Relaxed surfaces of Fe3GaGe2 (P6/mmm)

Miller indices refer to the conventional cell with roughly a = 5.0 Å, c = 4.0 Å. A slab's termination, or an adsorbate's site, needn't be the most stable one. Unless it was free, the lattice is the bulk crystal's, which may come from another functional.

A (20-21) slab (18 Fe, 6 Ga and 12 Ge atoms), relaxed in RPBE:
36
Lattice="5.051 0 0 2.5255 9.2401 0 0 0 24.4149" pbc="T T F"
Ge 5.051 0.335 7.051
Ga 5.051 7.218 7.282
Fe 1.264 2.498 7.436
Fe 3.787 2.498 7.436
Fe 2.526 7.195 7.432
Ge 2.526 4.714 7.551
Ge 5.051 4.048 8.956
Ga 2.526 1.453 9.346
Fe 5.051 1.559 9.302
Fe 3.784 6.153 9.278
Fe 6.318 6.153 9.278
Ge 2.526 8.308 9.633
Ge 5.051 7.586 10.913
Ga 2.526 5.1 11.196
Fe 5.051 5.113 11.224
Fe 1.257 0.467 11.279
Fe 3.794 0.467 11.279
Ge 5.051 2.615 11.563
Ge 2.526 1.927 12.852
Fe 1.269 4.075 13.136
Fe 3.782 4.075 13.136
Ga 2.526 8.681 13.218
Fe 5.051 8.668 13.191
Ge 5.051 6.195 13.502
Ge 2.526 5.473 14.782
Fe 2.526 2.982 15.113
Ga 5.051 3.088 15.069
Fe 3.784 7.628 15.137
Fe 6.318 7.628 15.137
Ge 2.526 0.493 15.459
Ge 2.526 9.068 16.865
Fe 1.262 2.043 16.978
Fe 3.789 2.043 16.978
Fe 2.526 6.587 16.983
Ga 5.051 6.564 17.133
Ge 2.526 4.207 17.363

A (20-21) slab with O added as an adsorbate (36 Fe, 12 Ga, 24 Ge and 1 O atoms, net moment 0.5 μB), relaxed in RPBE with the first 36 atoms held:
73
Lattice="2.5255 9.2401 0 -10.102 0 0 0 0 24.4149" pbc="T T F"
Ge -5.051 0.335 5.801
Ge 0 0.335 5.801
Ga -5.051 7.218 6.032
Ga 0 7.218 6.032
Fe -8.838 2.498 6.186
Fe -6.315 2.498 6.186
Fe -3.787 2.498 6.186
Fe -1.264 2.498 6.186
Fe -7.577 7.195 6.182
Fe -2.526 7.195 6.182
Ge -7.577 4.714 6.301
Ge -2.526 4.714 6.301
Ge -5.051 4.048 7.706
Ge 0 4.048 7.706
Fe -6.318 6.153 8.028
Fe -3.784 6.153 8.028
Fe -1.267 6.153 8.028
Fe 1.267 6.153 8.028
Ga -7.577 1.453 8.096
Ga -2.526 1.453 8.096
Fe -5.051 1.559 8.052
Fe 0 1.559 8.052
Ge -7.577 8.308 8.383
Ge -2.526 8.308 8.383
Ge -5.051 7.586 9.663
Ge 0 7.586 9.663
Ga -7.577 5.1 9.946
Ga -2.526 5.1 9.946
Fe -8.845 0.467 10.029
Fe -6.308 0.467 10.029
Fe -3.794 0.467 10.029
Fe -1.257 0.467 10.029
Fe -5.051 5.113 9.974
Fe 0 5.113 9.974
Ge -5.051 2.615 10.313
Ge 0 2.615 10.313
Ge -7.574 1.922 11.605
Ge -2.528 1.921 11.607
Fe -8.838 4.066 11.884
Fe -6.316 4.062 11.892
Fe -3.782 4.065 11.895
Fe -1.267 4.069 11.887
Fe -5.051 8.677 11.945
Fe 0 8.679 11.948
Ga -7.577 8.676 11.957
Ga -2.525 8.692 11.974
Ge -5.045 6.193 12.246
Ge -0.006 6.198 12.243
Ge -7.59 5.459 13.526
Ge -2.511 5.479 13.528
Ga 0.001 3.013 13.787
Ga -5.051 3.063 13.833
Fe -7.573 2.978 13.855
Fe -2.528 2.988 13.856
Fe -6.318 7.617 13.861
Fe -3.788 7.639 13.887
Fe -1.264 7.639 13.892
Fe 1.267 7.616 13.867
Ge -7.607 0.498 14.251
Ge -2.497 0.499 14.257
Ge -7.582 9.023 15.566
Ge -2.521 9.078 15.606
Fe -6.33 2.031 15.738
Fe -3.77 2.038 15.74
Fe -7.575 6.576 15.729
Fe -2.528 6.596 15.737
Fe -8.859 2.058 15.818
Fe -1.246 2.063 15.821
Ga -5.055 6.548 15.853
Ga 0.003 6.556 15.892
Ge -7.387 4.214 16.086
Ge -2.714 4.222 16.083
O 0.001 2.637 17.004

A (20-21) slab (36 Fe, 12 Ga and 24 Ge atoms), relaxed in RPBE with the first 36 atoms held:
72
Lattice="2.5255 9.2401 0 -10.102 0 0 0 0 24.4149" pbc="T T F"
Ge -5.051 0.335 5.801
Ge 0 0.335 5.801
Ga -5.051 7.218 6.032
Ga 0 7.218 6.032
Fe -8.838 2.498 6.186
Fe -6.315 2.498 6.186
Fe -3.787 2.498 6.186
Fe -1.264 2.498 6.186
Fe -7.577 7.195 6.182
Fe -2.526 7.195 6.182
Ge -7.577 4.714 6.301
Ge -2.526 4.714 6.301
Ge -5.051 4.048 7.706
Ge 0 4.048 7.706
Fe -6.318 6.153 8.028
Fe -3.784 6.153 8.028
Fe -1.267 6.153 8.028
Fe 1.267 6.153 8.028
Ga -7.577 1.453 8.096
Ga -2.526 1.453 8.096
Fe -5.051 1.559 8.052
Fe 0 1.559 8.052
Ge -7.577 8.308 8.383
Ge -2.526 8.308 8.383
Ge -5.051 7.586 9.663
Ge 0 7.586 9.663
Ga -7.577 5.1 9.946
Ga -2.526 5.1 9.946
Fe -8.845 0.467 10.029
Fe -6.308 0.467 10.029
Fe -3.794 0.467 10.029
Fe -1.257 0.467 10.029
Fe -5.051 5.113 9.974
Fe 0 5.113 9.974
Ge -5.051 2.615 10.313
Ge 0 2.615 10.313
Ge -7.577 1.926 11.603
Ge -2.526 1.925 11.603
Fe -8.833 4.073 11.885
Fe -6.319 4.073 11.886
Fe -3.783 4.073 11.886
Fe -1.268 4.073 11.885
Fe -5.051 8.667 11.941
Fe 0 8.667 11.94
Ga -7.577 8.683 11.969
Ga -2.526 8.684 11.969
Ge -5.051 6.195 12.25
Ge 0 6.195 12.251
Ge -7.576 5.473 13.527
Ge -2.525 5.472 13.528
Ga -5.051 3.087 13.82
Ga 0 3.088 13.819
Fe -7.576 2.98 13.865
Fe -2.525 2.979 13.863
Fe -6.319 7.629 13.888
Fe -3.784 7.629 13.887
Fe -1.269 7.628 13.886
Fe 1.267 7.628 13.888
Ge -7.576 0.494 14.208
Ge -2.527 0.493 14.208
Ge -7.577 9.067 15.609
Ge -2.526 9.064 15.613
Fe -8.84 2.043 15.731
Fe -6.313 2.043 15.733
Fe -3.791 2.042 15.729
Fe -1.261 2.043 15.729
Fe -7.578 6.58 15.73
Fe -2.526 6.58 15.729
Ga -5.051 6.564 15.882
Ga -0.003 6.562 15.881
Ge -7.58 4.203 16.114
Ge -2.527 4.203 16.113
